Relaxed structures from a DFT study of SiHCl3 adsorbed on Si-terminated TaSi2(10-12)

They can include metastable forms and reference structures, such as a clean host or a free molecule. Learned potentials proposed many of the starting structures, and made any amorphous part.

A slab (Cl3HSi61Ta27), relaxed in rev-vdW-DF2 with the first 45 atoms held:
92
Lattice="14.3049 0 0 -4.6427 10.6756 0 0 0 25" pbc="T T F"
Si 10.787 1.638 6
Si 6.519 2.264 6.038
Si -0.298 5.197 6
Si 9.74 5.822 6.038
Si 2.923 8.755 6
Si -1.344 9.381 6.038
Si 13.721 0.529 6.488
Si 2.636 4.087 6.488
Si 5.857 7.646 6.488
Ta 8.317 0.564 6.88
Si 4.068 1.101 6.86
Ta 11.538 4.123 6.88
Si 7.289 4.66 6.86
Ta 0.454 7.681 6.88
Si 10.509 8.218 6.86
Ta 0.257 3.004 7.31
Ta 3.478 6.563 7.31
Ta 6.698 10.121 7.31
Ta 1.67 0.107 7.74
Ta 4.891 3.665 7.74
Ta 8.112 7.224 7.74
Si 9.069 3.049 7.759
Si -2.015 6.607 7.759
Si 1.205 10.166 7.759
Si 12.182 1.921 8.132
Si 1.098 5.48 8.132
Si 4.319 9.038 8.132
Si 6.761 2.045 8.581
Si 2.493 2.671 8.62
Si 9.981 5.604 8.581
Si 5.714 6.229 8.62
Si -1.103 9.162 8.581
Si 8.935 9.788 8.62
Si 9.695 0.936 9.069
Si -1.389 4.494 9.069
Si 1.831 8.053 9.069
Si 0.042 1.508 9.442
Si 3.263 5.067 9.442
Si 6.483 8.625 9.442
Ta 4.291 0.971 9.461
Ta 7.512 4.53 9.461
Ta 10.733 8.088 9.461
Ta 10.536 3.411 9.891
Ta -0.548 6.97 9.891
Ta 2.672 10.528 9.891
Ta 11.947 0.517 10.303
Si 5.049 3.451 10.312
Ta 0.867 4.079 10.313
Si 8.258 6.996 10.309
Ta 4.084 7.633 10.295
Si -2.817 10.569 10.307
Si 8.175 2.325 10.698
Si 11.395 5.877 10.697
Si 0.319 9.445 10.719
Si 1.705 6.661 11.147
Si 2.707 2.462 11.243
Si 12.778 3.075 11.182
Si 9.144 9.583 11.239
Si 4.914 10.194 11.166
Si 5.922 6.023 11.267
Si 5.656 1.38 11.685
Si 8.866 4.923 11.724
Si -2.196 8.494 11.694
Ta 0.288 1.403 12.024
Ta 3.504 4.964 12.027
Ta 6.731 8.526 12.029
Si 10.398 1.914 12.206
Si -0.683 5.464 12.194
Si 2.532 9.047 12.198
Ta 3.322 0.247 12.38
Ta 6.546 3.794 12.387
Ta 9.752 7.369 12.38
Ta 7.901 0.907 12.841
Ta 11.133 4.44 12.838
Si 12.216 0.244 12.949
Si 4.35 7.391 12.927
Ta 0.072 8.042 12.945
Si 1.135 3.745 12.965
Si 4.142 2.67 13.241
Si -3.735 9.79 13.234
Si 7.369 6.221 13.252
Si 1.622 6.071 13.491
Si -2.313 6.802 13.514
Si 12.721 2.592 13.586
Si 8.857 3.302 13.619
Si 4.926 9.789 13.572
Si 0.975 10.506 13.63
H -1.232 7.738 14.377
Si 0.775 8.093 15.514
Cl 2.778 8.331 16.101
Cl 0.248 6.264 16.452
Cl -0.239 9.502 16.695

A slab (Cl3HSi61Ta27), relaxed in rev-vdW-DF2 with the first 45 atoms held:
92
Lattice="14.3049 0 0 -4.6427 10.6756 0 0 0 25" pbc="T T F"
Si 10.787 1.638 6
Si 6.519 2.264 6.038
Si -0.298 5.197 6
Si 9.74 5.822 6.038
Si 2.923 8.755 6
Si -1.344 9.381 6.038
Si 13.721 0.529 6.488
Si 2.636 4.087 6.488
Si 5.857 7.646 6.488
Ta 8.317 0.564 6.88
Si 4.068 1.101 6.86
Ta 11.538 4.123 6.88
Si 7.289 4.66 6.86
Ta 0.454 7.681 6.88
Si 10.509 8.218 6.86
Ta 0.257 3.004 7.31
Ta 3.478 6.563 7.31
Ta 6.698 10.121 7.31
Ta 1.67 0.107 7.74
Ta 4.891 3.665 7.74
Ta 8.112 7.224 7.74
Si 9.069 3.049 7.759
Si -2.015 6.607 7.759
Si 1.205 10.166 7.759
Si 12.182 1.921 8.132
Si 1.098 5.48 8.132
Si 4.319 9.038 8.132
Si 6.761 2.045 8.581
Si 2.493 2.671 8.62
Si 9.981 5.604 8.581
Si 5.714 6.229 8.62
Si -1.103 9.162 8.581
Si 8.935 9.788 8.62
Si 9.695 0.936 9.069
Si -1.389 4.494 9.069
Si 1.831 8.053 9.069
Si 0.042 1.508 9.442
Si 3.263 5.067 9.442
Si 6.483 8.625 9.442
Ta 4.291 0.971 9.461
Ta 7.512 4.53 9.461
Ta 10.733 8.088 9.461
Ta 10.536 3.411 9.891
Ta -0.548 6.97 9.891
Ta 2.672 10.528 9.891
Ta 11.949 0.514 10.302
Si 5.047 3.441 10.312
Ta 0.865 4.073 10.3
Si 8.267 7.001 10.312
Ta 4.086 7.632 10.302
Si -2.817 10.559 10.312
Si 8.179 2.326 10.698
Si 11.399 5.884 10.697
Si 0.315 9.442 10.697
Si 12.777 3.083 11.172
Si 1.693 6.64 11.17
Si 4.914 10.201 11.175
Si 2.7 2.46 11.261
Si 5.922 6.018 11.259
Si 9.143 9.576 11.261
Si 5.649 1.359 11.713
Si 8.869 4.919 11.714
Si -2.215 8.477 11.714
Ta 0.287 1.411 12.021
Ta 3.508 4.969 12.021
Ta 6.729 8.528 12.023
Si 10.404 1.926 12.211
Si -0.682 5.484 12.212
Si 2.539 9.044 12.21
Ta 3.324 0.23 12.386
Ta 6.544 3.788 12.387
Ta 9.765 7.347 12.388
Ta 7.913 0.915 12.84
Ta 11.134 4.473 12.839
Ta 0.05 8.032 12.84
Si 12.211 0.266 12.944
Si 1.123 3.827 12.937
Si 4.346 7.381 12.944
Si 4.159 2.666 13.239
Si 7.375 6.226 13.24
Si -3.707 9.786 13.24
Si 12.769 2.649 13.575
Si 8.867 3.314 13.621
Si 1.69 6.213 13.572
Si -2.218 6.874 13.622
Si 4.897 9.759 13.577
Si 1.001 10.432 13.622
Cl 1.291 1.81 16.398
Cl 3.151 4.575 16.591
Cl -0.179 4.796 16.672
Si 1.431 3.669 17.238
H 1.464 3.55 18.709

A slab (Cl3HSi61Ta27), relaxed in rev-vdW-DF2 with the first 45 atoms held:
92
Lattice="14.3049 0 0 -4.6427 10.6756 0 0 0 25" pbc="T T F"
Si 10.787 1.638 6
Si 6.519 2.264 6.038
Si -0.298 5.197 6
Si 9.74 5.822 6.038
Si 2.923 8.755 6
Si -1.344 9.381 6.038
Si 13.721 0.529 6.488
Si 2.636 4.087 6.488
Si 5.857 7.646 6.488
Ta 8.317 0.564 6.88
Si 4.068 1.101 6.86
Ta 11.538 4.123 6.88
Si 7.289 4.66 6.86
Ta 0.454 7.681 6.88
Si 10.509 8.218 6.86
Ta 0.257 3.004 7.31
Ta 3.478 6.563 7.31
Ta 6.698 10.121 7.31
Ta 1.67 0.107 7.74
Ta 4.891 3.665 7.74
Ta 8.112 7.224 7.74
Si 9.069 3.049 7.759
Si -2.015 6.607 7.759
Si 1.205 10.166 7.759
Si 12.182 1.921 8.132
Si 1.098 5.48 8.132
Si 4.319 9.038 8.132
Si 6.761 2.045 8.581
Si 2.493 2.671 8.62
Si 9.981 5.604 8.581
Si 5.714 6.229 8.62
Si -1.103 9.162 8.581
Si 8.935 9.788 8.62
Si 9.695 0.936 9.069
Si -1.389 4.494 9.069
Si 1.831 8.053 9.069
Si 0.042 1.508 9.442
Si 3.263 5.067 9.442
Si 6.483 8.625 9.442
Ta 4.291 0.971 9.461
Ta 7.512 4.53 9.461
Ta 10.733 8.088 9.461
Ta 10.536 3.411 9.891
Ta -0.548 6.97 9.891
Ta 2.672 10.528 9.891
Ta 11.947 0.515 10.304
Si 5.047 3.446 10.308
Ta 0.861 4.071 10.303
Si 8.269 7.013 10.311
Ta 4.086 7.633 10.306
Si -2.82 10.557 10.311
Si 8.183 2.326 10.719
Si 11.397 5.886 10.701
Si 0.313 9.445 10.7
Si 2.706 2.462 11.249
Si 12.778 3.083 11.178
Si 5.921 6.021 11.248
Si 1.692 6.632 11.179
Si 4.914 10.208 11.158
Si 9.149 9.585 11.264
Si 5.676 1.378 11.712
Si 8.891 4.947 11.653
Si -2.214 8.48 11.719
Ta 0.291 1.409 12.028
Ta 3.511 4.96 12.023
Ta 6.735 8.521 12.023
Si 10.406 1.947 12.173
Si -0.682 5.473 12.206
Si 2.547 9.007 12.2
Ta 3.331 0.241 12.381
Ta 6.546 3.813 12.383
Ta 9.768 7.357 12.384
Ta 11.118 4.458 12.848
Ta 0.046 8.003 12.834
Si 12.205 0.272 12.941
Si 1.14 3.801 12.949
Ta 7.942 0.899 12.954
Si 4.341 7.334 12.958
Si 4.147 2.662 13.241
Si 7.374 6.234 13.228
Si -3.71 9.781 13.249
Si 4.922 9.682 13.518
Si 0.976 10.378 13.534
Si 12.772 2.645 13.584
Si 1.647 6.159 13.585
Si -2.226 6.865 13.618
Si 8.815 3.47 13.663
H 8.743 1.854 14.348
Si 7.768 0.398 15.55
Cl 2.437 9.193 16.203
Cl 6.545 1.779 16.536
Cl 9.592 0.545 16.597

A slab (Cl3HSi61Ta27), relaxed in rev-vdW-DF2 with the first 45 atoms held:
92
Lattice="14.3049 0 0 -4.6427 10.6756 0 0 0 25" pbc="T T F"
Si 10.787 1.638 6
Si 6.519 2.264 6.038
Si -0.298 5.197 6
Si 9.74 5.822 6.038
Si 2.923 8.755 6
Si -1.344 9.381 6.038
Si 13.721 0.529 6.488
Si 2.636 4.087 6.488
Si 5.857 7.646 6.488
Ta 8.317 0.564 6.88
Si 4.068 1.101 6.86
Ta 11.538 4.123 6.88
Si 7.289 4.66 6.86
Ta 0.454 7.681 6.88
Si 10.509 8.218 6.86
Ta 0.257 3.004 7.31
Ta 3.478 6.563 7.31
Ta 6.698 10.121 7.31
Ta 1.67 0.107 7.74
Ta 4.891 3.665 7.74
Ta 8.112 7.224 7.74
Si 9.069 3.049 7.759
Si -2.015 6.607 7.759
Si 1.205 10.166 7.759
Si 12.182 1.921 8.132
Si 1.098 5.48 8.132
Si 4.319 9.038 8.132
Si 6.761 2.045 8.581
Si 2.493 2.671 8.62
Si 9.981 5.604 8.581
Si 5.714 6.229 8.62
Si -1.103 9.162 8.581
Si 8.935 9.788 8.62
Si 9.695 0.936 9.069
Si -1.389 4.494 9.069
Si 1.831 8.053 9.069
Si 0.042 1.508 9.442
Si 3.263 5.067 9.442
Si 6.483 8.625 9.442
Ta 4.291 0.971 9.461
Ta 7.512 4.53 9.461
Ta 10.733 8.088 9.461
Ta 10.536 3.411 9.891
Ta -0.548 6.97 9.891
Ta 2.672 10.528 9.891
Ta 11.95 0.515 10.302
Si 5.046 3.442 10.312
Ta 0.865 4.073 10.302
Si 8.268 7 10.312
Ta 4.086 7.632 10.3
Si -2.817 10.559 10.312
Si 8.178 2.325 10.697
Si 11.4 5.884 10.698
Si 0.315 9.443 10.697
Si 12.778 3.084 11.175
Si 1.693 6.642 11.173
Si 4.914 10.199 11.169
Si 2.702 2.46 11.261
Si 5.921 6.018 11.261
Si 9.143 9.576 11.259
Si 5.648 1.361 11.714
Si 8.87 4.918 11.713
Si -2.215 8.477 11.715
Ta 0.288 1.411 12.023
Ta 3.509 4.97 12.021
Ta 6.729 8.527 12.021
Si 10.403 1.927 12.21
Si -0.68 5.485 12.211
Si 2.539 9.043 12.212
Ta 3.324 0.23 12.388
Ta 6.545 3.789 12.386
Ta 9.765 7.347 12.387
Ta 7.914 0.916 12.839
Ta 11.134 4.473 12.84
Ta 0.05 8.032 12.84
Si 12.21 0.264 12.944
Si 1.127 3.826 12.944
Si 4.344 7.387 12.937
Si 4.157 2.67 13.241
Si 7.38 6.225 13.239
Si -3.709 9.785 13.24
Si 12.761 2.643 13.577
Si 8.865 3.315 13.622
Si 1.689 6.21 13.576
Si -2.217 6.873 13.621
Si 4.914 9.776 13.57
Si 1.003 10.433 13.622
Cl 4.568 5.473 16.408
Cl 6.446 8.227 16.585
Cl 3.115 8.466 16.67
Si 4.721 7.335 17.239
H 4.755 7.224 18.71

A slab (Cl3HSi61Ta27), relaxed in rev-vdW-DF2 with the first 45 atoms held:
92
Lattice="14.3049 0 0 -4.6427 10.6756 0 0 0 25" pbc="T T F"
Si 10.787 1.638 6
Si 6.519 2.264 6.038
Si -0.298 5.197 6
Si 9.74 5.822 6.038
Si 2.923 8.755 6
Si -1.344 9.381 6.038
Si 13.721 0.529 6.488
Si 2.636 4.087 6.488
Si 5.857 7.646 6.488
Ta 8.317 0.564 6.88
Si 4.068 1.101 6.86
Ta 11.538 4.123 6.88
Si 7.289 4.66 6.86
Ta 0.454 7.681 6.88
Si 10.509 8.218 6.86
Ta 0.257 3.004 7.31
Ta 3.478 6.563 7.31
Ta 6.698 10.121 7.31
Ta 1.67 0.107 7.74
Ta 4.891 3.665 7.74
Ta 8.112 7.224 7.74
Si 9.069 3.049 7.759
Si -2.015 6.607 7.759
Si 1.205 10.166 7.759
Si 12.182 1.921 8.132
Si 1.098 5.48 8.132
Si 4.319 9.038 8.132
Si 6.761 2.045 8.581
Si 2.493 2.671 8.62
Si 9.981 5.604 8.581
Si 5.714 6.229 8.62
Si -1.103 9.162 8.581
Si 8.935 9.788 8.62
Si 9.695 0.936 9.069
Si -1.389 4.494 9.069
Si 1.831 8.053 9.069
Si 0.042 1.508 9.442
Si 3.263 5.067 9.442
Si 6.483 8.625 9.442
Ta 4.291 0.971 9.461
Ta 7.512 4.53 9.461
Ta 10.733 8.088 9.461
Ta 10.536 3.411 9.891
Ta -0.548 6.97 9.891
Ta 2.672 10.528 9.891
Ta 11.945 0.513 10.303
Si 5.049 3.454 10.311
Ta 0.866 4.075 10.307
Si 8.264 6.998 10.311
Ta 4.083 7.632 10.304
Si -2.817 10.563 10.308
Si 8.177 2.327 10.701
Si 11.397 5.887 10.7
Si 0.32 9.443 10.719
Si 2.7 2.463 11.248
Si 12.776 3.073 11.179
Si 1.693 6.65 11.158
Si 9.148 9.579 11.249
Si 4.914 10.2 11.178
Si 5.929 6.027 11.264
Si 5.671 1.389 11.653
Si 8.87 4.922 11.719
Si -2.188 8.495 11.712
Ta 0.291 1.402 12.023
Ta 3.514 4.963 12.022
Ta 6.733 8.526 12.028
Si 10.402 1.914 12.206
Si -0.674 5.448 12.2
Si 2.542 9.064 12.172
Ta 3.325 0.254 12.383
Ta 6.548 3.799 12.384
Ta 9.773 7.358 12.381
Ta 7.897 0.899 12.848
Ta 11.13 4.445 12.834
Si 12.224 0.243 12.949
Si 4.341 7.389 12.941
Si 1.12 3.776 12.958
Ta 0.078 8.016 12.955
Si 4.153 2.675 13.228
Si 7.374 6.223 13.249
Si -3.717 9.779 13.242
Si 1.702 6.123 13.519
Si -2.245 6.82 13.534
Si 12.73 2.599 13.585
Si 8.858 3.306 13.618
Si 4.908 9.761 13.584
Si 0.951 10.587 13.663
H 0.88 8.971 14.347
Si -0.099 7.512 15.55
Cl -0.786 5.63 16.2
Cl -1.325 8.89 16.536
Cl 1.723 7.66 16.6
